Relaxed structures from a DFT study of Ru on Y's site in YAl3N4 (Cm)

They can include metastable forms and reference structures, such as a clean host or a free molecule. Learned potentials proposed many of the starting structures, and made any amorphous part.

A periodic cell (Al54N72RuY17, charge -2, atomic moments summing to 2.5 μB), relaxed in r2SCAN:
144
Lattice="-6.4205 -3.2708 -10.0826 -5.9223 -11.4476 0.0128 -11.8446 6.5415 0.0256" pbc="T T T"
Y -18.254 -3.17 -10.055
Y -12.313 -1.641 -10.068
Y -18.276 -9.803 -10.043
Y -18.274 -6.513 -10.049
N -12.189 -9.964 -8.778
N -18.113 -1.488 -8.762
N -12.128 -13.287 -8.673
N -18.058 -8.16 -8.713
N -12.19 -6.606 -8.742
N -18.092 -4.849 -8.738
N -12.198 -3.292 -8.728
N -12.175 -0.001 -8.718
N -15.426 -9.825 -8.598
N -9.532 -8.201 -8.623
N -15.429 -6.53 -8.597
N -21.338 -4.939 -8.583
N -9.537 -4.919 -8.607
N -15.447 -3.238 -8.6
N -9.528 -1.647 -8.612
N -15.413 0.036 -8.59
N -18.047 1.828 -8.64
N -21.241 -8.176 -8.539
Al -10.497 -9.875 -8.017
Al -16.367 -8.18 -7.969
Al -22.306 -6.625 -7.956
Al -10.484 -6.562 -7.999
Al -16.399 -4.88 -7.981
Al -10.485 -3.283 -7.99
Al -16.424 -1.564 -7.995
Al -10.466 -0.015 -7.983
Al -16.378 1.721 -7.961
Al -7.718 -4.826 -7.656
Al -7.709 -1.727 -7.656
Al -13.643 -9.878 -7.638
Al -19.531 -8.168 -7.59
Al -13.665 -6.565 -7.627
Al -19.574 -4.89 -7.621
Al -13.677 -3.27 -7.617
Al -19.579 -1.583 -7.637
Al -13.66 0.009 -7.61
N -13.541 -8.217 -6.653
N -7.618 -6.5 -6.662
N -19.447 -3.237 -6.659
N -13.528 -11.503 -6.644
N -19.414 -6.52 -6.628
N -13.554 -4.923 -6.635
N -7.653 -3.277 -6.556
N -13.546 -1.634 -6.619
N -13.496 1.64 -6.618
N -11.053 -9.828 -6.136
N -16.934 -8.177 -6.095
N -11.054 -6.551 -6.122
N -16.955 -4.885 -6.113
N -11.065 -3.279 -6.117
N -5.091 -1.653 -6.092
N -16.97 -1.61 -6.121
N -11.025 -0.013 -6.104
N -16.935 1.645 -6.058
Al -11.917 -11.478 -5.61
Al -11.932 -8.193 -5.617
Al -17.827 -6.533 -5.584
Al -11.944 -4.916 -5.605
Al -6.007 -3.274 -5.59
Al -17.853 -3.246 -5.607
Al -11.936 -1.638 -5.594
Al -17.854 0.027 -5.602
Al -11.9 1.631 -5.586
Y -9.112 -9.79 -5.075
Y -9.111 -6.52 -5.053
Y -15.012 -8.172 -4.999
Y -20.92 -6.557 -5.019
Y -15.046 -4.905 -5.001
Y -9.154 -3.265 -4.996
Y -15.059 -1.644 -5.01
Y -9.084 -0.009 -5.033
Y -15.006 1.627 -5.012
N -8.986 -11.431 -3.747
N -8.998 -8.16 -3.71
N -8.99 -4.912 -3.663
N -14.926 -3.274 -3.65
N -8.978 -1.625 -3.654
N -14.901 -0.013 -3.662
N -8.976 1.629 -3.678
N -14.897 3.262 -3.669
N -12.253 -8.171 -3.57
N -18.163 -6.543 -3.574
N -14.929 -6.533 -3.646
N -6.322 -6.535 -3.578
N -12.247 -4.907 -3.555
N -18.165 -3.253 -3.584
N -6.311 -0.001 -3.571
N -12.227 1.626 -3.557
N -6.315 -3.272 -3.547
N -12.235 -1.644 -3.548
Al -7.292 -8.166 -2.954
Al -13.222 -6.535 -2.911
Al -19.112 -4.893 -2.949
Al -7.277 -4.902 -2.934
Al -13.222 -3.277 -2.911
Al -7.263 -1.633 -2.93
Al -13.198 -0.009 -2.921
Al -7.266 1.63 -2.938
Al -13.195 3.266 -2.922
Al -10.469 -8.17 -2.583
Al -10.475 -4.908 -2.561
Al -4.533 -3.273 -2.581
Al -10.466 -1.629 -2.555
Al -16.395 -0.012 -2.554
Al -4.505 0.002 -2.592
Al -10.46 1.642 -2.562
Al -16.421 -6.511 -2.508
Al -16.42 -3.294 -2.516
N -10.35 -9.797 -1.604
N -10.362 -6.539 -1.578
N -4.424 -4.914 -1.605
N -10.346 -3.269 -1.573
N -16.267 -1.631 -1.572
N -4.407 -1.638 -1.611
N -10.334 0.002 -1.579
N -10.337 3.263 -1.585
N -16.32 -4.9 -1.53
N -2.056 0.018 -1.237
N -7.865 -8.151 -1.101
N -7.845 -4.902 -1.065
N -7.828 -1.63 -1.056
N -13.76 -0.012 -1.059
N -7.83 1.641 -1.068
N -13.777 3.239 -1.076
N -13.78 -6.531 -1.048
N -13.78 -3.283 -1.05
Al -8.692 -9.817 -0.579
Al -8.728 -6.548 -0.561
Al -8.721 -3.268 -0.551
Al -2.742 -1.618 -0.585
Al -8.719 0.007 -0.552
Al -14.646 1.632 -0.556
Al -8.733 3.277 -0.552
Al -14.734 -4.904 -0.494
Al -14.658 -1.641 -0.541
Ru -0.327 -0.032 -0.123
Y -5.934 -8.454 -0.005
Y -5.909 -5.011 0.013
Y -5.879 -1.674 0.012
Y -11.848 3.547 0.01

A periodic cell (Al54N72RuY17, atomic moments summing to 0.8 μB), relaxed in r2SCAN:
144
Lattice="-6.4205 -3.2708 -10.0826 -5.9223 -11.4476 0.0128 -11.8446 6.5415 0.0256" pbc="T T T"
Y -12.322 -8.261 -10.064
Y -18.252 -3.183 -10.056
Y -12.319 -11.673 -10.042
Y -18.234 0.232 -10.031
N -12.183 -9.943 -8.76
N -18.118 -1.5 -8.754
N -12.183 -13.362 -8.666
N -18.083 -8.162 -8.725
N -12.186 -6.586 -8.74
N -18.117 -4.862 -8.739
N -12.205 -3.287 -8.74
N -12.193 -0.007 -8.733
N -18.113 1.923 -8.658
N -15.433 -9.828 -8.598
N -21.289 -8.173 -8.565
N -9.529 -8.192 -8.621
N -15.439 -6.535 -8.602
N -21.383 -4.949 -8.59
N -9.515 -4.899 -8.622
N -15.46 -3.242 -8.608
N -9.513 -1.657 -8.622
N -15.467 0.054 -8.607
Al -10.488 -9.855 -7.997
Al -16.385 -8.18 -7.983
Al -10.483 -6.556 -7.995
Al -16.413 -4.889 -7.99
Al -10.502 -3.279 -7.991
Al -16.422 -1.581 -7.99
Al -10.483 -0.01 -7.994
Al -16.395 1.731 -7.951
Al -22.31 -6.624 -7.934
Al -13.656 -9.863 -7.637
Al -19.549 -8.17 -7.596
Al -13.671 -6.559 -7.632
Al -19.595 -4.897 -7.62
Al -7.766 -4.819 -7.609
Al -13.686 -3.271 -7.626
Al -7.761 -1.725 -7.608
Al -19.593 -1.591 -7.633
Al -13.681 0.012 -7.623
N -13.52 -11.504 -6.658
N -13.535 -8.212 -6.651
N -7.61 -6.49 -6.678
N -19.47 -3.24 -6.652
N -19.452 -6.527 -6.624
N -13.561 -4.921 -6.64
N -13.567 -1.629 -6.637
N -13.526 1.64 -6.629
N -7.682 -3.271 -6.523
N -11.037 -9.827 -6.12
N -16.953 -8.179 -6.11
N -11.043 -6.547 -6.12
N -16.974 -4.891 -6.122
N -11.083 -3.276 -6.131
N -16.975 -1.612 -6.122
N -5.1 -1.649 -6.101
N -11.037 -0.014 -6.119
N -16.958 1.655 -6.084
Al -11.918 -11.467 -5.609
Al -11.925 -8.191 -5.612
Al -17.843 -6.539 -5.604
Al -11.951 -4.919 -5.612
Al -6.024 -3.266 -5.57
Al -17.859 -3.249 -5.62
Al -11.953 -1.635 -5.61
Al -17.852 0.025 -5.598
Al -11.918 1.629 -5.601
Y -9.101 -9.81 -5.034
Y -15.026 -8.171 -5.021
Y -20.929 -6.542 -4.986
Y -9.101 -6.529 -5.045
Y -15.059 -4.907 -5.02
Y -9.198 -3.27 -4.971
Y -15.059 -1.645 -5.012
Y -9.098 -0.005 -5.047
Y -15.023 1.634 -5.01
N -8.941 -11.438 -3.663
N -8.977 -8.167 -3.692
N -14.932 -6.531 -3.652
N -8.986 -4.924 -3.658
N -8.984 -1.612 -3.661
N -14.908 -0.009 -3.667
N -8.984 1.634 -3.692
N -14.887 3.266 -3.657
N -12.239 -8.176 -3.554
N -18.153 -6.552 -3.578
N -6.313 -6.527 -3.578
N -12.246 -4.912 -3.557
N -14.937 -3.287 -3.649
N -18.156 -3.25 -3.584
N -12.245 -1.649 -3.558
N -6.303 0.002 -3.567
N -12.233 1.623 -3.565
N -6.302 -3.26 -3.534
Al -7.27 -8.159 -2.943
Al -13.219 -6.535 -2.923
Al -19.057 -4.9 -2.944
Al -7.275 -4.9 -2.928
Al -13.222 -3.284 -2.924
Al -7.277 -1.631 -2.931
Al -13.201 -0.011 -2.928
Al -7.281 1.638 -2.946
Al -13.182 3.258 -2.921
Al -10.45 -8.181 -2.572
Al -16.433 -6.565 -2.566
Al -10.471 -4.922 -2.555
Al -4.522 -3.262 -2.571
Al -16.437 -3.245 -2.563
Al -10.473 -1.628 -2.559
Al -16.393 0.009 -2.554
Al -4.527 0.003 -2.597
Al -10.47 1.63 -2.575
N -10.286 -9.828 -1.585
N -10.344 -6.558 -1.568
N -4.407 -4.895 -1.594
N -10.347 -3.274 -1.582
N -16.285 -1.62 -1.571
N -4.358 -1.61 -1.592
N -10.341 0.001 -1.584
N -10.359 3.257 -1.59
N -16.416 -4.906 -1.548
N -7.814 -8.174 -1.07
N -13.807 -6.518 -1.061
N -7.838 -4.908 -1.059
N -13.808 -3.291 -1.06
N -7.831 -1.63 -1.061
N -13.762 -0.009 -1.059
N -1.756 0.001 -1.101
N -7.835 1.648 -1.075
N -13.73 3.266 -1.049
Al -8.67 -9.817 -0.556
Al -8.725 -3.272 -0.553
Al -2.745 -1.63 -0.565
Al -8.725 0.006 -0.557
Al -8.743 3.276 -0.566
Al -8.715 -6.555 -0.549
Al -14.708 -4.903 -0.506
Al -14.665 -1.634 -0.55
Al -14.634 1.642 -0.544
Y -11.864 -6.535 0.024
Ru -17.765 -4.9 -0.05
Y -11.861 -3.248 0.018
Y -5.886 -1.667 0.002
Y -5.89 1.626 -0.004

A periodic cell (Al54N72RuY17, charge +2, atomic moments summing to 0.9 μB), relaxed in r2SCAN:
144
Lattice="-6.4205 -3.2708 -10.0826 -5.9223 -11.4476 0.0128 -11.8446 6.5415 0.0256" pbc="T T T"
Y -18.266 -9.806 -10.051
Y -18.257 -6.53 -10.055
Y -18.242 -3.24 -10.054
Y -12.321 -11.534 -10.038
Y -18.235 0.084 -10.029
N -12.189 -13.347 -8.785
N -18.118 1.9 -8.78
N -12.181 -9.872 -8.737
N -18.097 -8.166 -8.708
N -12.191 -6.562 -8.724
N -18.122 -4.888 -8.706
N -12.206 -3.282 -8.73
N -18.109 -1.576 -8.725
N -12.199 -0.007 -8.726
N -15.441 -9.817 -8.598
N -21.303 -8.175 -8.558
N -9.524 -8.187 -8.613
N -15.442 -6.538 -8.599
N -21.392 -4.933 -8.585
N -9.521 -4.906 -8.621
N -15.452 -3.262 -8.604
N -9.522 -1.644 -8.623
N -15.474 0.029 -8.607
Al -10.481 -9.823 -7.977
Al -16.393 -8.173 -7.969
Al -22.251 -6.591 -7.95
Al -10.495 -6.562 -7.978
Al -16.408 -4.902 -7.972
Al -10.515 -3.278 -7.982
Al -16.403 -1.626 -7.971
Al -10.497 0.009 -7.983
Al -16.335 1.688 -7.973
Al -13.673 -9.825 -7.633
Al -19.541 -8.173 -7.564
Al -13.677 -6.549 -7.616
Al -19.592 -4.899 -7.588
Al -7.809 -4.853 -7.638
Al -13.685 -3.278 -7.615
Al -7.81 -1.692 -7.638
Al -19.601 -1.622 -7.622
Al -13.672 -0.002 -7.605
N -13.514 -11.502 -6.699
N -7.594 -6.491 -6.712
N -13.547 -8.2 -6.626
N -19.478 -6.531 -6.584
N -13.557 -4.917 -6.618
N -7.637 -3.272 -6.629
N -19.481 -3.247 -6.609
N -13.564 -1.639 -6.625
N -13.544 1.63 -6.616
N -5.115 -1.645 -6.171
N -16.971 1.652 -6.158
N -11.035 -9.824 -6.11
N -16.967 -8.176 -6.094
N -11.036 -6.55 -6.106
N -16.974 -4.898 -6.097
N -11.058 -3.277 -6.118
N -16.962 -1.626 -6.106
N -11.04 -0.008 -6.111
Al -11.923 -11.457 -5.63
Al -11.928 -8.186 -5.594
Al -17.849 -6.538 -5.584
Al -11.94 -4.918 -5.596
Al -17.853 -3.258 -5.601
Al -6.013 -3.266 -5.616
Al -11.944 -1.639 -5.599
Al -17.843 0.013 -5.616
Al -11.927 1.627 -5.586
Y -9.085 -6.54 -5.053
Y -9.092 0.007 -5.06
Y -9.112 -9.83 -4.993
Y -15.039 -8.153 -5
Y -15.054 -4.909 -4.998
Y -9.143 -3.27 -5.013
Y -15.043 -1.662 -4.989
Y -3.201 -1.62 -5.002
Y -15.05 1.632 -5.012
N -8.969 -8.17 -3.683
N -8.983 -4.918 -3.686
N -8.981 -1.616 -3.693
N -14.909 -0.009 -3.667
N -8.982 1.636 -3.694
N -14.886 3.27 -3.665
N -8.91 -11.449 -3.591
N -14.942 -6.518 -3.605
N -6.308 -6.528 -3.593
N -14.947 -3.303 -3.601
N -6.294 -3.261 -3.578
N -12.255 -1.653 -3.555
N -6.286 -0.001 -3.581
N -12.232 1.624 -3.554
N -12.238 -8.174 -3.54
N -18.133 -6.548 -3.523
N -12.25 -4.912 -3.547
N -18.138 -3.26 -3.531
Al -7.267 -8.154 -2.937
Al -13.21 -6.532 -2.905
Al -19.029 -4.906 -2.923
Al -7.275 -4.899 -2.944
Al -13.212 -3.289 -2.906
Al -7.276 -1.63 -2.949
Al -13.2 -0.011 -2.926
Al -7.277 1.639 -2.947
Al -13.184 3.25 -2.919
Al -10.451 -8.173 -2.567
Al -10.466 -4.916 -2.57
Al -4.522 -3.263 -2.576
Al -10.468 -1.638 -2.578
Al -16.393 0.021 -2.56
Al -4.528 0.001 -2.57
Al -10.466 1.61 -2.578
Al -16.427 -6.601 -2.534
Al -16.434 -3.212 -2.535
N -10.275 -9.825 -1.569
N -10.338 -6.549 -1.575
N -4.407 -4.891 -1.595
N -10.343 -3.274 -1.593
N -4.352 -1.617 -1.576
N -10.337 -0.012 -1.59
N -10.36 3.236 -1.565
N -16.29 -1.603 -1.546
N -16.433 -4.905 -1.398
N -7.803 -8.159 -1.059
N -7.833 -4.902 -1.076
N -7.827 -1.635 -1.082
N -13.758 -0.011 -1.053
N -7.834 1.639 -1.077
N -13.805 -6.522 -1.036
N -13.803 -3.29 -1.033
N -1.699 0.001 -0.973
N -13.723 3.255 -1.041
Al -8.721 -6.53 -0.553
Al -8.725 -3.269 -0.564
Al -8.722 -0.005 -0.563
Al -8.73 3.26 -0.555
Al -8.692 -9.77 -0.522
Al -14.644 -4.904 -0.454
Al -2.768 -1.677 -0.529
Al -14.654 -1.627 -0.536
Al -14.639 1.626 -0.537
Ru -17.744 -4.903 0.03
Y -5.907 -4.937 0.013
Y -5.902 -1.653 0.007
Y -5.899 1.627 0.004

A periodic cell (Al27N36RuY8, charge -1, atomic moments summing to 1.7 μB), relaxed in r2SCAN:
72
Lattice="0 -9.8123 0 9.1326 0 5.0285 -8.6343 -4.9061 5.0669" pbc="T T T"
Y 0.031 -6.715 0.037
Y 0.033 -3.086 0.034
N 0.161 -4.9 1.228
N 0.217 -8.417 1.371
N 0.214 -1.389 1.379
Al 1.841 -4.899 2.043
Al 1.903 -8.27 2.09
Al 1.9 -1.538 2.093
Al -1.308 -11.354 2.426
Al -1.306 -8.259 2.421
Al -1.29 -4.901 2.386
N 4.754 -8.178 3.449
N -1.156 -6.561 3.361
N 4.738 -4.906 3.423
N -1.159 -3.242 3.364
N 4.755 -1.632 3.449
N -1.234 -9.804 3.522
N 1.295 -4.901 3.92
N 1.332 -11.429 3.974
N -4.649 -9.807 3.978
N 1.333 -8.185 3.97
N -4.637 -6.525 3.982
N -4.639 -3.276 3.982
Al 0.434 -6.553 4.433
Al 0.433 -3.249 4.434
Al -5.531 -11.454 4.487
Al 0.414 -9.806 4.492
Al -5.53 -8.161 4.487
Al 6.376 -8.172 4.47
Al -5.585 -4.902 4.541
Al 6.37 -4.902 4.455
Al 6.38 -1.631 4.471
Ru 8.786 -9.813 4.985
Y -2.668 -6.549 4.997
Y 3.219 -4.904 5.026
Y -2.67 -3.262 4.998
Y -2.736 -9.807 5.098
Y 3.255 -8.165 5.063
Y 3.254 -1.638 5.065
N -2.526 -4.907 6.329
N -2.555 -11.476 6.4
N 3.345 -9.808 6.407
N -2.556 -8.144 6.4
N 3.348 -6.513 6.404
N 3.349 -3.291 6.405
N -5.822 -11.46 6.526
N 0.106 -9.808 6.523
N -5.819 -8.154 6.525
N 6.018 -8.176 6.509
N 0.119 -6.539 6.477
N 6.031 -4.9 6.5
N 0.121 -3.26 6.477
N 6.018 -1.627 6.507
N -5.686 -4.905 6.568
Al -0.848 -11.449 7.149
Al 5.053 -9.807 7.14
Al -0.847 -8.168 7.147
Al 5.058 -6.523 7.138
Al -0.813 -4.902 7.072
Al 5.058 -3.278 7.14
Al -4.032 -11.465 7.518
Al 1.86 -9.807 7.529
Al -4.032 -8.157 7.518
Al 1.86 -6.51 7.532
Al -3.959 -4.905 7.513
Al 1.859 -3.292 7.532
N 1.991 -11.45 8.489
N 1.991 -8.165 8.489
N 1.909 -4.9 8.557
N -1.461 -4.901 8.877
N -1.398 -11.437 9.019
N -1.4 -8.18 9.015

A periodic cell (Al54N72RuY17, charge -1, atomic moments summing to 1.7 μB), relaxed in r2SCAN:
144
Lattice="-6.4205 -3.2708 -10.0826 -5.9223 -11.4476 0.0128 -11.8446 6.5415 0.0256" pbc="T T T"
Y -12.344 -11.715 -10.064
Y -18.283 -6.514 -10.054
Y -18.257 -3.171 -10.054
Y -18.286 -9.8 -10.049
Y -18.253 0.272 -10.048
N -12.184 -9.968 -8.778
N -18.112 -1.477 -8.766
N -12.13 -13.356 -8.672
N -18.063 -8.158 -8.716
N -12.191 -6.602 -8.745
N -18.103 -4.851 -8.739
N -12.207 -3.288 -8.737
N -12.187 -0.001 -8.724
N -18.055 1.913 -8.656
N -15.429 -9.826 -8.599
N -9.532 -8.198 -8.623
N -15.433 -6.53 -8.6
N -21.355 -4.945 -8.583
N -9.537 -4.912 -8.616
N -15.454 -3.237 -8.605
N -9.531 -1.648 -8.617
N -15.436 0.048 -8.596
N -21.239 -8.174 -8.543
Al -10.491 -9.869 -8.012
Al -16.372 -8.179 -7.974
Al -10.489 -6.562 -7.998
Al -16.406 -4.882 -7.985
Al -10.501 -3.28 -7.991
Al -16.42 -1.567 -7.994
Al -10.478 -0.009 -7.986
Al -16.368 1.74 -7.957
Al -22.287 -6.636 -7.948
Al -13.648 -9.875 -7.643
Al -19.529 -8.167 -7.587
Al -13.669 -6.564 -7.631
Al -19.58 -4.89 -7.618
Al -7.736 -4.809 -7.645
Al -13.683 -3.269 -7.62
Al -7.731 -1.737 -7.644
Al -19.584 -1.58 -7.64
Al -13.67 0.013 -7.612
N -13.52 -11.514 -6.665
N -13.539 -8.219 -6.656
N -7.608 -6.483 -6.683
N -19.454 -3.23 -6.658
N -19.426 -6.518 -6.622
N -13.556 -4.923 -6.64
N -13.558 -1.631 -6.625
N -13.507 1.641 -6.616
N -7.667 -3.274 -6.543
N -11.049 -9.828 -6.135
N -16.941 -8.176 -6.098
N -11.048 -6.551 -6.121
N -16.963 -4.884 -6.116
N -11.076 -3.278 -6.124
N -5.094 -1.651 -6.102
N -16.972 -1.607 -6.124
N -11.029 -0.012 -6.108
N -16.941 1.651 -6.074
Al -11.917 -11.476 -5.617
Al -11.931 -8.193 -5.617
Al -17.831 -6.532 -5.588
Al -11.948 -4.918 -5.607
Al -6.014 -3.27 -5.586
Al -17.854 -3.244 -5.611
Al -11.945 -1.635 -5.599
Al -17.851 0.03 -5.605
Al -11.907 1.631 -5.587
Y -9.111 -9.797 -5.064
Y -9.1 -6.524 -5.057
Y -15.018 -8.168 -5.007
Y -20.926 -6.554 -5.007
Y -15.049 -4.905 -5.011
Y -9.176 -3.267 -4.987
Y -15.062 -1.647 -5.007
Y -9.084 -0.006 -5.046
Y -15.012 1.628 -5.006
N -8.976 -11.434 -3.719
N -8.993 -8.163 -3.705
N -8.995 -4.919 -3.664
N -8.988 -1.617 -3.661
N -14.909 -0.014 -3.66
N -8.988 1.632 -3.686
N -14.896 3.264 -3.659
N -12.254 -8.174 -3.567
N -18.16 -6.543 -3.57
N -14.935 -6.529 -3.648
N -6.322 -6.533 -3.58
N -12.251 -4.909 -3.558
N -18.163 -3.255 -3.581
N -14.936 -3.283 -3.646
N -12.245 -1.646 -3.552
N -6.316 0 -3.576
N -12.236 1.627 -3.557
N -6.316 -3.267 -3.546
Al -7.286 -8.165 -2.951
Al -19.092 -4.896 -2.965
Al -13.225 -6.533 -2.915
Al -7.282 -4.903 -2.934
Al -13.227 -3.281 -2.914
Al -7.276 -1.632 -2.934
Al -13.203 -0.011 -2.921
Al -7.28 1.634 -2.944
Al -13.192 3.265 -2.918
Al -10.468 -8.173 -2.583
Al -10.479 -4.915 -2.56
Al -4.539 -3.272 -2.58
Al -10.476 -1.627 -2.559
Al -16.4 -0.008 -2.552
Al -4.525 0.003 -2.601
Al -10.471 1.641 -2.567
Al -16.421 -6.516 -2.521
Al -16.424 -3.293 -2.52
N -10.333 -9.809 -1.599
N -10.36 -6.548 -1.575
N -4.421 -4.907 -1.6
N -10.353 -3.272 -1.579
N -16.284 -1.632 -1.564
N -4.403 -1.628 -1.605
N -10.345 0.003 -1.582
N -10.357 3.266 -1.582
N -16.374 -4.905 -1.502
N -1.964 0.005 -1.2
N -7.849 -8.164 -1.087
N -13.796 -6.526 -1.053
N -7.847 -4.905 -1.066
N -13.797 -3.286 -1.052
N -7.84 -1.63 -1.063
N -13.765 -0.01 -1.057
N -7.841 1.645 -1.074
N -13.761 3.257 -1.057
Al -8.708 -9.811 -0.563
Al -8.728 -6.552 -0.558
Al -8.73 -3.271 -0.554
Al -2.779 -1.633 -0.57
Al -8.729 0.008 -0.557
Al -14.645 1.638 -0.551
Al -8.741 3.279 -0.557
Al -14.743 -4.904 -0.495
Al -14.663 -1.639 -0.542
Y -5.911 -5.008 0.013
Y -5.899 -1.672 0.009
Ru -0.351 0.001 -0.042
Y -5.903 1.633 0.006

A periodic cell (Al54N72RuY17, charge -2, atomic moments summing to 2.5 μB), relaxed in r2SCAN:
144
Lattice="-6.4205 -3.2708 -10.0826 -5.9223 -11.4476 0.0128 -11.8446 6.5415 0.0256" pbc="T T T"
Y -12.331 -8.27 -10.068
Y -12.317 -4.934 -10.065
Y -18.254 -3.164 -10.055
Y -18.272 -9.796 -10.042
Y -18.277 -6.507 -10.048
N -12.186 -9.941 -8.767
N -18.111 -1.474 -8.769
N -18.06 -8.152 -8.711
N -12.19 -6.594 -8.74
N -18.088 -4.842 -8.739
N -12.198 -3.278 -8.727
N -12.179 0.006 -8.715
N -18.066 1.868 -8.684
N -12.116 -13.239 -8.64
N -15.426 -9.818 -8.596
N -9.53 -8.191 -8.624
N -15.427 -6.525 -8.596
N -21.329 -4.925 -8.581
N -9.537 -4.911 -8.621
N -15.447 -3.23 -8.6
N -9.529 -1.64 -8.595
N -15.422 0.049 -8.593
N -21.243 -8.167 -8.539
Al -10.495 -9.864 -8.012
Al -16.367 -8.174 -7.97
Al -10.483 -6.554 -8
Al -16.395 -4.875 -7.98
Al -10.485 -3.273 -7.989
Al -16.423 -1.556 -7.996
Al -10.468 -0.008 -7.98
Al -16.401 1.742 -7.975
Al -22.29 -6.603 -7.948
Al -7.714 -4.811 -7.666
Al -7.715 -1.709 -7.651
Al -13.64 -9.867 -7.633
Al -19.534 -8.162 -7.589
Al -13.664 -6.556 -7.622
Al -19.57 -4.879 -7.621
Al -13.678 -3.257 -7.616
Al -19.579 -1.572 -7.641
Al -13.666 0.018 -7.611
N -7.617 -6.485 -6.674
N -19.443 -3.224 -6.661
N -13.528 -11.488 -6.633
N -13.535 -8.205 -6.648
N -19.414 -6.511 -6.629
N -13.554 -4.911 -6.635
N -7.655 -3.266 -6.56
N -13.552 -1.624 -6.616
N -13.499 1.648 -6.614
N -11.044 -9.821 -6.129
N -16.935 -8.173 -6.096
N -11.052 -6.542 -6.123
N -16.953 -4.881 -6.112
N -11.066 -3.273 -6.116
N -16.971 -1.601 -6.124
N -5.085 -1.643 -6.081
N -11.029 -0.007 -6.101
N -16.946 1.658 -6.076
Al -11.914 -11.468 -5.604
Al -11.926 -8.187 -5.612
Al -17.825 -6.53 -5.586
Al -6.012 -6.505 -5.634
Al -11.945 -4.909 -5.604
Al -6.01 -3.262 -5.594
Al -17.851 -3.241 -5.606
Al -11.94 -1.632 -5.593
Al -11.904 1.636 -5.584
Y -9.101 -9.797 -5.07
Y -9.107 -6.519 -5.059
Y -15.011 -8.177 -5.003
Y -20.915 -6.561 -5.013
Y -15.044 -4.904 -4.998
Y -9.154 -3.264 -4.997
Y -15.064 -1.647 -5.003
Y -9.088 -0.009 -5.03
Y -15.018 1.629 -5.021
N -8.981 -11.44 -3.739
N -8.992 -8.16 -3.719
N -14.917 -6.539 -3.652
N -8.994 -4.913 -3.666
N -8.979 -1.626 -3.654
N -14.902 -0.007 -3.667
N -8.974 1.628 -3.675
N -14.899 3.255 -3.664
N -12.243 -8.174 -3.564
N -18.155 -6.551 -3.573
N -6.319 -6.53 -3.585
N -12.248 -4.904 -3.556
N -18.17 -3.258 -3.586
N -14.934 -3.277 -3.642
N -6.32 -3.272 -3.553
N -6.309 0.002 -3.566
N -12.226 1.628 -3.554
N -12.238 -1.643 -3.547
Al -7.288 -8.164 -2.958
Al -13.212 -6.538 -2.911
Al -19.108 -4.909 -2.944
Al -7.281 -4.902 -2.937
Al -13.228 -3.277 -2.909
Al -7.263 -1.631 -2.929
Al -13.199 -0.006 -2.923
Al -7.264 1.632 -2.937
Al -13.196 3.264 -2.921
Al -10.448 -8.177 -2.575
Al -10.478 -4.909 -2.562
Al -4.547 -3.28 -2.589
Al -10.467 -1.629 -2.554
Al -16.394 -0.009 -2.555
Al -4.505 0 -2.591
Al -10.46 1.642 -2.562
Al -16.406 -6.526 -2.523
Al -16.432 -3.303 -2.498
N -10.314 -9.808 -1.598
N -10.362 -6.539 -1.579
N -4.422 -4.913 -1.604
N -10.35 -3.27 -1.573
N -16.264 -1.625 -1.573
N -4.434 -1.648 -1.615
N -10.334 0.004 -1.577
N -10.332 3.261 -1.585
N -16.316 -4.927 -1.534
N -2.041 -0.057 -1.227
N -7.867 -8.137 -1.114
N -7.847 -4.896 -1.067
N -7.836 -1.627 -1.057
N -13.759 -0.006 -1.06
N -7.819 1.643 -1.063
N -13.772 3.248 -1.066
N -13.774 -6.531 -1.048
N -13.785 -3.281 -1.047
Al -8.636 -9.842 -0.57
Al -8.728 -6.543 -0.565
Al -8.725 -3.266 -0.551
Al -2.791 -1.647 -0.591
Al -8.718 0.013 -0.551
Al -14.646 1.635 -0.553
Al -8.726 3.279 -0.55
Al -14.732 -4.907 -0.495
Al -14.659 -1.635 -0.54
Ru -6.23 -11.311 -0.123
Y -5.939 -8.43 -0.01
Y -5.869 1.641 0.01
Y -11.837 3.554 0.012

A periodic cell (Al27N36RuY8, charge +4, net moment 1 μB), relaxed in HSE06:
72
Lattice="0 -9.8123 0 9.1326 0 5.0285 -8.6343 -4.9061 5.0669" pbc="T T T"
N 0.098 -8.495 1.177
N 0.098 -1.332 1.18
N 0.139 -4.915 1.287
Al 1.996 -8.222 2.082
Al 1.848 -4.913 2.066
Al 1.995 -1.604 2.083
Al -1.463 -11.425 2.43
Al -1.465 -8.215 2.431
Al -1.365 -4.915 2.387
N -1.204 -6.59 3.347
N -1.201 -3.237 3.345
N -1.195 -9.819 3.362
N 4.71 -4.915 3.428
N 4.767 -8.194 3.468
N 4.766 -1.64 3.468
N 1.305 -8.192 3.85
N 1.282 -4.912 3.916
N 1.307 -1.634 3.851
N -4.616 -9.819 3.969
N -4.658 -6.519 4.006
N -4.655 -3.308 4.006
N 7.487 -9.82 4.151
Al 0.419 -9.82 4.416
Al 0.42 -6.558 4.366
Al 0.42 -3.267 4.368
Al -5.515 -11.446 4.482
Al -5.516 -8.194 4.483
Al 6.309 -8.055 4.534
Al 6.326 -4.914 4.461
Al 6.309 -1.773 4.534
Al -5.474 -4.912 4.604
Y -2.672 -9.824 5.041
Y 3.214 -8.165 5.045
Y -2.673 -6.531 5.046
Y 3.198 -4.918 5.041
Y -2.671 -3.301 5.045
Y 3.214 -1.665 5.047
Y -8.6 -11.496 5.078
Y -8.601 -8.145 5.081
N -2.567 -11.475 6.372
N 3.316 -9.821 6.357
N -2.567 -8.174 6.37
N 3.298 -6.524 6.439
N 3.299 -3.309 6.44
N -5.856 -11.478 6.505
N 0.095 -9.821 6.456
N -5.858 -8.16 6.505
N 5.981 -8.171 6.487
N 0.133 -6.567 6.492
N -2.464 -4.916 6.468
N 5.991 -4.914 6.494
N 0.134 -3.263 6.492
N 5.981 -1.656 6.485
N -5.725 -4.912 6.561
Al -0.72 -4.914 7.01
Al -0.866 -11.44 7.127
Al 5.001 -9.82 7.125
Al -0.866 -8.203 7.127
Al 5.017 -6.507 7.157
Al 5.018 -3.321 7.157
Al 1.817 -12.98 7.479
Al -4.018 -11.453 7.511
Al 1.844 -9.823 7.477
Al -4.019 -8.191 7.509
Al 1.816 -6.665 7.479
Al -3.959 -4.917 7.557
N 1.974 -11.426 8.502
N 1.972 -8.22 8.503
N 1.775 -4.911 8.768
N -1.379 -11.435 9.02
N -1.379 -8.205 9.02
Ru 0.467 -4.915 10.069
